Relaxed surfaces of Ni2PdGe2 (P4/nmm)

Miller indices refer to the conventional cell with roughly a = 3.7 Å, c = 10.0 Å. A slab's termination, or an adsorbate's site, needn't be the most stable one. Unless it was free, the lattice is the bulk crystal's, which may come from another functional.

A (001) slab (4 Ge, 4 Ni and 2 Pd atoms), relaxed in r2SCAN:
10
Lattice="3.5577 0 0 0 3.5577 0 0 0 23.6972" pbc="T T F"
Ge 2.668 2.668 7.167
Ni 2.668 0.889 8.699
Ni 0.889 2.668 8.699
Ge 0.889 0.889 10.232
Pd 2.668 2.668 10.978
Pd 0.889 0.889 12.719
Ge 2.668 2.668 13.465
Ni 2.668 0.889 14.999
Ni 0.889 2.668 14.999
Ge 0.889 0.889 16.531

A (001) slab with CO added as an adsorbate (1 C, 8 Ge, 8 Ni, 1 O and 4 Pd atoms), relaxed in r2SCAN with the first 12 atoms held:
22
Lattice="3.5577 3.5577 0 -3.5577 3.5577 0 0 0 23.6972" pbc="T T F"
Ge -0.889 2.668 5.917
Ge 2.668 2.668 5.917
Ni -0.889 0.889 7.449
Ni -2.668 2.668 7.449
Ni 0.889 2.668 7.449
Ni -0.889 4.447 7.449
Ge 0.889 0.889 8.982
Ge 0.889 4.447 8.982
Pd -0.889 2.668 9.728
Pd 2.668 2.668 9.728
Pd 0.889 0.889 11.469
Pd 0.889 4.447 11.469
Ge -0.89 2.668 12.21
Ge 2.668 2.669 12.21
Ni -0.89 0.89 13.748
Ni -2.668 2.668 13.747
Ni 0.889 2.668 13.747
Ni -0.89 4.447 13.746
Ge 0.889 0.889 15.274
Ge 0.889 4.447 15.273
C -0.866 2.83 17.717
O -0.831 3.059 18.822
